Relaxed structures: Bi(0001) on Ga2O3(01−12) (corundum structure)

The metal film is strained to fit the substrate, and the learned potential PET-MAD placed it. DFT then relaxed the substrate's upper half and the film's two nearest planes, with the rest of the film rigid.

The interface (36 Bi, 48 Ga and 72 O atoms), relaxed in r2SCAN+rVV10:
156
Lattice="4.9745 5.311 0 -9.949 10.6219 0 0 0 32.9279" pbc="T T F"
O 0.739 1.563 5.5
O -3.229 4.218 5.5
O 1.745 4.218 5.5
O -4.236 6.874 5.5
O 0.739 6.874 5.5
O -8.204 9.529 5.5
O -3.229 9.529 5.5
O -4.236 12.185 5.5
Ga 0.163 3.334 5.912
Ga -2.653 5.989 5.912
Ga 2.321 5.989 5.912
Ga -4.812 8.645 5.912
Ga 0.163 8.645 5.912
Ga -7.628 11.3 5.912
Ga -2.653 11.3 5.912
Ga -4.812 13.956 5.912
O -1.526 2.147 6.481
O -0.965 4.802 6.48
O 4.01 4.802 6.48
O -6.5 7.458 6.481
O -1.526 7.458 6.481
O -5.939 10.113 6.48
O -0.965 10.113 6.48
O -6.5 12.769 6.481
Ga -0.039 0.983 7.292
Ga -2.451 3.638 7.292
Ga 2.523 3.638 7.292
Ga -5.013 6.294 7.292
Ga -0.039 6.294 7.292
Ga -7.426 8.949 7.292
Ga -2.451 8.949 7.292
Ga -5.013 11.605 7.292
O 0.774 2.899 7.727
O -3.264 5.555 7.727
O 1.711 5.555 7.727
O -4.201 8.21 7.727
O 0.774 8.21 7.727
O -8.238 10.866 7.727
O -3.264 10.866 7.727
O -4.201 13.521 7.727
O -0.767 1.14 9.079
O -1.721 3.795 9.079
O 3.253 3.795 9.079
O -5.742 6.451 9.079
O -0.768 6.451 9.079
O -6.696 9.106 9.079
O -1.721 9.106 9.079
O -5.742 11.761 9.079
Ga 0.002 3.031 9.455
Ga -2.491 5.686 9.455
Ga 2.483 5.686 9.455
Ga -4.972 8.342 9.455
Ga 0.002 8.342 9.455
Ga -7.466 10.997 9.455
Ga -2.491 10.997 9.455
Ga -4.972 13.653 9.455
O 1.511 1.841 10.206
O -3.998 4.496 10.206
O 0.977 4.496 10.206
O -3.464 7.152 10.206
O 1.511 7.152 10.206
O -8.972 9.807 10.206
O -3.998 9.807 10.206
O -3.464 12.463 10.206
Ga 0.004 0.652 10.965
Ga -2.488 3.308 10.953
Ga 2.488 3.309 10.951
Ga -4.974 5.964 10.953
Ga 0.014 5.965 10.966
Ga -7.464 8.619 10.96
Ga -2.491 8.618 10.962
Ga -4.981 11.274 10.951
O -0.765 2.549 11.325
O -1.714 5.202 11.319
O 3.249 5.207 11.32
O -5.735 7.855 11.322
O -0.768 7.851 11.334
O -6.703 10.508 11.321
O -1.72 10.504 11.326
O -5.734 13.173 11.313
O 1.718 3.453 12.674
O -4.182 6.097 12.676
O 0.76 6.101 12.716
O -3.25 8.749 12.707
O 1.702 8.765 12.678
O -9.197 11.405 12.705
O -4.207 11.409 12.672
O -3.237 14.066 12.703
Ga -0.01 2.694 13.11
Ga -2.429 5.388 13.092
Ga 2.522 5.363 13.106
Ga -5.011 8.032 13.106
Ga -0.04 8.002 13.125
Ga -7.461 10.653 13.11
Ga -2.477 10.665 13.104
Ga -4.983 13.34 13.093
O -0.979 4.186 13.912
O 3.465 6.849 13.909
O -5.947 9.498 13.919
O -0.975 9.493 13.936
O -6.498 12.146 13.866
O -1.522 12.14 13.884
O -5.935 14.804 13.897
O -1.515 6.845 13.951
Ga -2.608 3.014 14.444
Ga 2.378 3.014 14.479
Ga -4.853 5.677 14.454
Ga -4.861 10.991 14.484
Ga 0.128 0.363 14.584
Ga 0.148 5.666 14.578
Ga -7.587 8.319 14.576
Ga -2.634 8.329 14.56
O 0.768 2.173 14.899
O -3.249 4.794 14.924
O 1.788 4.796 14.903
O -4.263 7.437 14.906
O 0.776 7.468 14.931
O -8.195 10.116 14.931
O -3.261 10.129 14.91
O -4.256 12.766 14.888
Bi -6.332 11.992 17.3
Bi 4.385 5.695 17.443
Bi -2.143 12.883 17.426
Bi 0.172 4.896 17.498
Bi -2.882 8.424 17.543
Bi 1.131 9.359 17.488
Bi 1.195 2.264 18.947
Bi 1.999 6.703 19.04
Bi -5.39 9.468 18.954
Bi -4.607 13.786 18.986
Bi -1.262 10.388 19.122
Bi -2.155 5.884 19.186
Bi -1.245 3.654 21.558
Bi 2.901 4.539 21.558
Bi -4.561 7.195 21.558
Bi -0.415 8.08 21.558
Bi -7.877 10.736 21.558
Bi -3.732 11.621 21.558
Bi -0.416 0.999 23.17
Bi -3.732 4.539 23.17
Bi 0.414 5.425 23.17
Bi -7.048 8.08 23.17
Bi -2.903 8.965 23.17
Bi -6.219 12.506 23.17
Bi 1.243 2.769 25.569
Bi -2.074 6.31 25.569
Bi 2.072 7.195 25.569
Bi -5.39 9.85 25.569
Bi -1.245 10.736 25.569
Bi -4.561 14.276 25.569
Bi -1.245 3.654 27.182
Bi 2.901 4.539 27.182
Bi -4.561 7.195 27.182
Bi -0.415 8.08 27.182
Bi -7.877 10.736 27.182
Bi -3.732 11.621 27.182

The strained film alone (36 Bi atoms), relaxed in r2SCAN+rVV10:
36
Lattice="4.9745 5.311 0 -9.949 10.6219 0 0 0 32.9279" pbc="T T F"
Bi 0.305 4.938 17.442
Bi 4.472 5.799 17.428
Bi 1.165 9.363 17.443
Bi -6.299 12.019 17.397
Bi -2.154 12.901 17.427
Bi -2.969 8.464 17.457
Bi 1.234 2.355 19.018
Bi 2.061 6.781 19.037
Bi -5.406 9.46 19.021
Bi -1.252 10.343 19.049
Bi -4.576 13.863 19.028
Bi -2.093 5.903 19.073
Bi -1.245 3.654 21.558
Bi 2.901 4.539 21.558
Bi -4.561 7.195 21.558
Bi -0.415 8.08 21.558
Bi -7.877 10.736 21.558
Bi -3.732 11.621 21.558
Bi -0.416 0.999 23.17
Bi -3.732 4.539 23.17
Bi 0.414 5.425 23.17
Bi -7.048 8.08 23.17
Bi -2.903 8.965 23.17
Bi -6.219 12.506 23.17
Bi 1.243 2.769 25.569
Bi -2.074 6.31 25.569
Bi 2.072 7.195 25.569
Bi -5.39 9.85 25.569
Bi -1.245 10.736 25.569
Bi -4.561 14.276 25.569
Bi -1.245 3.654 27.182
Bi 2.901 4.539 27.182
Bi -4.561 7.195 27.182
Bi -0.415 8.08 27.182
Bi -7.877 10.736 27.182
Bi -3.732 11.621 27.182

The substrate's slab alone (48 Ga and 72 O atoms), relaxed in r2SCAN+rVV10:
120
Lattice="4.9745 5.311 0 -9.949 10.6219 0 0 0 32.9279" pbc="T T F"
O 0.739 1.563 5.5
O -3.229 4.218 5.5
O 1.745 4.218 5.5
O -4.236 6.874 5.5
O 0.739 6.874 5.5
O -8.204 9.529 5.5
O -3.229 9.529 5.5
O -4.236 12.185 5.5
Ga 0.163 3.334 5.913
Ga -2.653 5.989 5.912
Ga 2.321 5.989 5.912
Ga -4.812 8.645 5.913
Ga 0.163 8.645 5.913
Ga -7.628 11.3 5.912
Ga -2.653 11.3 5.912
Ga -4.812 13.956 5.913
O -1.526 2.147 6.481
O -0.965 4.802 6.48
O 4.01 4.802 6.48
O -6.5 7.458 6.481
O -1.526 7.458 6.481
O -5.939 10.113 6.48
O -0.965 10.113 6.48
O -6.5 12.769 6.481
Ga -0.039 0.983 7.292
Ga -2.451 3.638 7.292
Ga 2.523 3.638 7.292
Ga -5.013 6.294 7.292
Ga -0.039 6.294 7.292
Ga -7.426 8.949 7.292
Ga -2.451 8.949 7.292
Ga -5.013 11.605 7.292
O 0.774 2.899 7.727
O -3.264 5.555 7.727
O 1.711 5.555 7.727
O -4.201 8.21 7.727
O 0.774 8.21 7.727
O -8.238 10.866 7.727
O -3.264 10.866 7.727
O -4.201 13.521 7.727
O -0.767 1.14 9.079
O -1.721 3.795 9.079
O 3.253 3.795 9.079
O -5.742 6.451 9.079
O -0.768 6.451 9.079
O -6.696 9.106 9.079
O -1.721 9.106 9.079
O -5.742 11.761 9.079
Ga 0.002 3.031 9.455
Ga -2.491 5.686 9.455
Ga 2.483 5.686 9.455
Ga -4.972 8.342 9.455
Ga 0.002 8.342 9.455
Ga -7.466 10.997 9.455
Ga -2.491 10.997 9.455
Ga -4.972 13.653 9.455
O 1.511 1.841 10.206
O -3.998 4.496 10.206
O 0.977 4.496 10.206
O -3.464 7.152 10.206
O 1.511 7.152 10.206
O -8.972 9.807 10.206
O -3.998 9.807 10.206
O -3.464 12.463 10.206
Ga 0.002 0.653 10.953
Ga -2.492 3.308 10.954
Ga 2.483 3.308 10.954
Ga -4.972 5.964 10.953
Ga 0.002 5.964 10.953
Ga -7.466 8.62 10.954
Ga -2.492 8.62 10.954
Ga -4.972 11.275 10.953
O -0.768 2.545 11.328
O -1.721 5.2 11.328
O 3.253 5.2 11.328
O -5.742 7.856 11.328
O -0.768 7.856 11.328
O -6.696 10.511 11.328
O -1.721 10.511 11.328
O -5.742 13.167 11.328
O 1.711 3.44 12.68
O -4.202 6.096 12.68
O 0.773 6.096 12.68
O -3.264 8.751 12.68
O 1.711 8.751 12.68
O -9.176 11.406 12.68
O -4.202 11.406 12.68
O -3.264 14.062 12.68
Ga -0.039 2.702 13.114
Ga -2.452 5.358 13.114
Ga 2.522 5.358 13.114
Ga -5.014 8.013 13.114
Ga -0.039 8.013 13.114
Ga -7.427 10.668 13.114
Ga -2.452 10.668 13.114
Ga -5.014 13.324 13.114
O -0.966 4.193 13.926
O -1.526 6.849 13.925
O 3.448 6.849 13.925
O -5.94 9.504 13.926
O -0.966 9.504 13.926
O -6.501 12.159 13.925
O -1.526 12.159 13.925
O -5.94 14.815 13.926
Ga 0.162 0.351 14.493
Ga -2.653 3.007 14.493
Ga 2.321 3.007 14.493
Ga -4.813 5.662 14.493
Ga 0.162 5.662 14.493
Ga -7.628 8.318 14.493
Ga -2.653 8.318 14.493
Ga -4.813 10.973 14.493
O 0.737 2.124 14.905
O -3.229 4.779 14.905
O 1.745 4.779 14.905
O -4.237 7.435 14.905
O 0.737 7.435 14.905
O -8.204 10.09 14.905
O -3.229 10.09 14.905
O -4.237 12.745 14.905

The strained film alone (36 Bi atoms), relaxed in r2SCAN+rVV10:
36
Lattice="4.9745 5.311 0 -9.949 10.6219 0 0 0 32.9279" pbc="T T F"
Bi 0.262 4.539 16.899
Bi 4.407 5.424 16.899
Bi -3.055 8.08 16.899
Bi 1.091 8.965 16.899
Bi -6.371 11.621 16.899
Bi -2.226 12.506 16.899
Bi 1.159 1.973 18.507
Bi -2.157 5.513 18.507
Bi 1.988 6.399 18.507
Bi -5.474 9.054 18.507
Bi -1.328 9.939 18.507
Bi -4.645 13.48 18.507
Bi -1.274 3.362 21.09
Bi 2.872 4.247 21.09
Bi -4.59 6.902 21.09
Bi -0.445 7.787 21.09
Bi -7.906 10.443 21.09
Bi -3.761 11.328 21.09
Bi -0.445 0.706 22.702
Bi -3.761 4.247 22.702
Bi 0.384 5.132 22.702
Bi -7.077 7.787 22.702
Bi -2.932 8.673 22.702
Bi -6.248 12.213 22.702
Bi 1.213 2.476 25.101
Bi -2.103 6.017 25.101
Bi 2.043 6.902 25.101
Bi -5.419 9.558 25.101
Bi -1.274 10.443 25.101
Bi -4.59 13.983 25.101
Bi -1.274 3.362 26.713
Bi 2.872 4.247 26.713
Bi -4.59 6.902 26.713
Bi -0.445 7.787 26.713
Bi -7.906 10.443 26.713
Bi -3.761 11.328 26.713
